Relaxed crystal structures

Ba2ScPaO6 (I4/m), relaxed in r2SCAN:
{"group": "I4/m", "cell": {"a": 6.023, "c": 8.6}, "sites": [["Ba", "4d", 0, 0.5, 0.25], ["Sc", "2a", 0, 0, 0], ["Pa", "2b", 0, 0, 0.5], ["O", "4e", 0, 0, 0.247], ["O", "8h", 0.212, 0.2818, 0]]}

Ba2HfZrO6 (P4/mmm), relaxed in r2SCAN:
{"group": "P4/mmm", "cell": {"a": 4.191, "c": 8.383}, "sites": [["Ba", "2h", 0.5, 0.5, 0.2508], ["Zr", "1a", 0, 0, 0], ["Hf", "1b", 0, 0, 0.5], ["O", "2f", 0, 0.5, 0], ["O", "2e", 0, 0.5, 0.5], ["O", "2g", 0, 0, 0.2514]]}
